Relaxed structures: P-3m1 ZrS2(0001) on P-3m1 SrMg2Sb2(0001)

7 cells of ZrS2(0001) on 4 of SrMg2Sb2(0001), with [41-50] along [11-20]; the film is strained by −3.1% and −3.1% in the plane and +2.5% along its normal. The learned potential PET-MAD placed the film on the substrate, for up to three pairs of terminations. DFT then relaxed up to 6 Å on each side of the interface, with the rest of the substrate held and the rest of the film rigid, and the same atoms of each slab alone.

The interface (24 Mg, 56 S, 24 Sb, 12 Sr and 28 Zr atoms), relaxed in r2SCAN+rVV10:
144
Lattice="9.4272 0 0 -4.7136 8.1642 0 0 0 57.6" pbc="T T F"
Mg 2.353 1.365 6.601
Mg 7.067 1.365 6.601
Mg -0.004 5.447 6.601
Mg 4.71 5.447 6.601
Sb -0.002 2.724 7.156
Sb 4.712 2.724 7.156
Sb -2.359 6.806 7.156
Sb 2.355 6.806 7.156
Sr 0.002 0.002 9.263
Sr 4.716 0.002 9.263
Sr -2.354 4.084 9.263
Sr 2.359 4.084 9.263
Sb 2.357 1.361 11.254
Sb 7.07 1.361 11.254
Sb 0 5.443 11.254
Sb 4.714 5.443 11.254
Mg 0 2.721 12.15
Mg 4.714 2.721 12.15
Mg -2.357 6.803 12.15
Mg 2.357 6.803 12.15
Mg 2.357 1.361 14.154
Mg 7.07 1.361 14.154
Mg 0 5.443 14.154
Mg 4.714 5.443 14.154
Sb 0 2.721 15.051
Sb 4.714 2.721 15.051
Sb -2.357 6.803 15.051
Sb 2.357 6.803 15.051
Sr 0 0 17.064
Sr 4.714 0 17.064
Sr -2.357 4.082 17.064
Sr 2.357 4.082 17.064
Sb 2.357 1.361 19.078
Sb 7.07 1.361 19.078
Sb 0 5.443 19.078
Sb 4.714 5.443 19.078
Mg 0 2.721 19.975
Mg 4.714 2.721 19.975
Mg -2.357 6.803 19.975
Mg 2.357 6.803 19.975
Mg 2.357 1.361 21.978
Mg 7.07 1.361 21.978
Mg 0 5.443 21.978
Mg 4.714 5.443 21.978
Sb 0 2.721 22.875
Sb 4.714 2.721 22.875
Sb -2.357 6.803 22.875
Sb 2.357 6.803 22.875
Sr 9.416 0.004 24.923
Sr -2.348 4.088 24.922
Sr 2.36 4.069 24.921
Sr 0.004 8.162 24.923
Sb 2.323 1.368 26.85
Sb 7.096 1.389 26.863
Sb 0.015 5.4 26.853
Sb 4.71 5.446 26.988
Mg 4.702 2.638 27.765
Mg -2.264 6.818 27.758
Mg 2.306 6.851 27.771
Mg 0.016 2.707 27.988
S 0.644 0.827 30.205
S 4.034 1.992 30.199
S 7.414 3.146 30.208
S 1.322 4.29 30.205
S -1.388 6.644 30.204
S 2.019 7.781 30.197
S 4.707 5.474 30.256
Zr 2.656 0.437 31.748
Zr 6.065 1.588 31.741
Zr 0.651 6.228 31.748
Zr -0.019 2.757 31.781
Zr 3.355 3.942 31.755
Zr -2.739 5.077 31.761
Zr 4.041 7.396 31.759
S 4.683 0.031 33.193
S 8.043 1.188 33.238
S 2.005 2.361 33.241
S 5.364 3.5 33.235
S -0.703 4.712 33.243
S 2.642 5.87 33.237
S -3.374 7.047 33.245
S 0.633 0.81 36.171
S 4 1.977 36.171
S 7.367 3.143 36.171
S 1.307 4.309 36.171
S 4.673 5.476 36.171
S -1.387 6.642 36.171
S 1.98 7.808 36.171
Zr 2.654 0.423 37.666
Zr 6.021 1.589 37.666
Zr -0.039 2.755 37.666
Zr 3.327 3.922 37.666
Zr -2.733 5.088 37.666
Zr 0.634 6.254 37.666
Zr 4.001 7.42 37.666
S 4.673 0.033 39.161
S 8.04 1.2 39.161
S 1.979 2.366 39.161
S 5.346 3.532 39.161
S -0.714 4.699 39.161
S 2.652 5.865 39.161
S -3.408 7.031 39.161
S 0.633 0.81 42.177
S 4 1.977 42.177
S 7.367 3.143 42.177
S 1.307 4.309 42.177
S 4.673 5.476 42.177
S -1.387 6.642 42.177
S 1.98 7.808 42.177
Zr 2.654 0.423 43.672
Zr 6.021 1.589 43.672
Zr -0.039 2.755 43.672
Zr 3.327 3.922 43.672
Zr -2.733 5.088 43.672
Zr 0.634 6.254 43.672
Zr 4.001 7.42 43.672
S 4.673 0.033 45.167
S 8.04 1.2 45.167
S 1.979 2.366 45.167
S 5.346 3.532 45.167
S -0.714 4.699 45.167
S 2.652 5.865 45.167
S -3.408 7.031 45.167
S 0.636 0.812 48.083
S 4.002 1.978 48.083
S 7.369 3.144 48.083
S 1.309 4.311 48.083
S 4.676 5.477 48.083
S -1.385 6.643 48.083
S 1.982 7.809 48.083
Zr 2.662 0.418 49.57
Zr 6.029 1.584 49.57
Zr -0.031 2.751 49.57
Zr 3.336 3.917 49.57
Zr -2.725 5.083 49.57
Zr 0.642 6.25 49.57
Zr 4.009 7.416 49.57
S 4.677 0.033 51.065
S 8.044 1.2 51.065
S 1.984 2.366 51.065
S 5.351 3.532 51.065
S -0.71 4.699 51.065
S 2.657 5.865 51.065
S -3.403 7.031 51.065

The strained slab of P-3m1 ZrS2(0001) alone (56 S and 28 Zr atoms), relaxed in r2SCAN+rVV10:
84
Lattice="9.4272 0 0 -4.7136 8.1642 0 0 0 34.56" pbc="T T F"
S 0.646 0.809 6.867
S 4.014 1.975 6.867
S 7.38 3.141 6.867
S 1.32 4.308 6.868
S 4.687 5.474 6.867
S -1.373 6.64 6.867
S 1.993 7.806 6.868
Zr 2.667 0.418 8.359
Zr 6.034 1.584 8.36
Zr -0.027 2.751 8.36
Zr 3.34 3.917 8.359
Zr -2.72 5.083 8.359
Zr 0.647 6.25 8.362
Zr 4.013 7.416 8.36
S 4.686 0.03 9.853
S 8.053 1.196 9.853
S 1.993 2.362 9.852
S 5.36 3.529 9.853
S -0.701 4.695 9.853
S 2.667 5.861 9.853
S -3.394 7.028 9.852
S 0.646 0.812 12.786
S 4.013 1.978 12.786
S 7.379 3.145 12.786
S 1.319 4.311 12.786
S 4.686 5.477 12.786
S -1.375 6.644 12.786
S 1.992 7.81 12.786
Zr 2.666 0.424 14.281
Zr 6.033 1.591 14.281
Zr -0.027 2.757 14.281
Zr 3.34 3.923 14.281
Zr -2.721 5.09 14.281
Zr 0.646 6.256 14.281
Zr 4.013 7.422 14.281
S 4.685 0.035 15.776
S 8.052 1.201 15.776
S 1.992 2.368 15.776
S 5.358 3.534 15.776
S -0.702 4.7 15.776
S 2.665 5.867 15.776
S -3.395 7.033 15.776
S 0.646 0.812 18.792
S 4.013 1.978 18.792
S 7.379 3.145 18.792
S 1.319 4.311 18.792
S 4.686 5.477 18.792
S -1.375 6.644 18.792
S 1.992 7.81 18.792
Zr 2.666 0.424 20.287
Zr 6.033 1.591 20.287
Zr -0.027 2.757 20.287
Zr 3.34 3.923 20.287
Zr -2.721 5.09 20.287
Zr 0.646 6.256 20.287
Zr 4.013 7.422 20.287
S 4.685 0.035 21.782
S 8.052 1.201 21.782
S 1.992 2.368 21.782
S 5.358 3.534 21.782
S -0.702 4.7 21.782
S 2.665 5.867 21.782
S -3.395 7.033 21.782
S 0.648 0.813 24.699
S 4.015 1.98 24.699
S 7.382 3.146 24.699
S 1.321 4.312 24.699
S 4.688 5.479 24.699
S -1.372 6.645 24.699
S 1.995 7.811 24.699
Zr 2.675 0.42 26.185
Zr 6.042 1.586 26.185
Zr -0.019 2.752 26.185
Zr 3.348 3.919 26.185
Zr -2.712 5.085 26.185
Zr 0.655 6.252 26.185
Zr 4.021 7.418 26.185
S 4.69 0.035 27.68
S 8.057 1.202 27.68
S 1.996 2.368 27.68
S 5.363 3.534 27.68
S -0.697 4.7 27.68
S 2.67 5.867 27.68
S -3.391 7.033 27.68
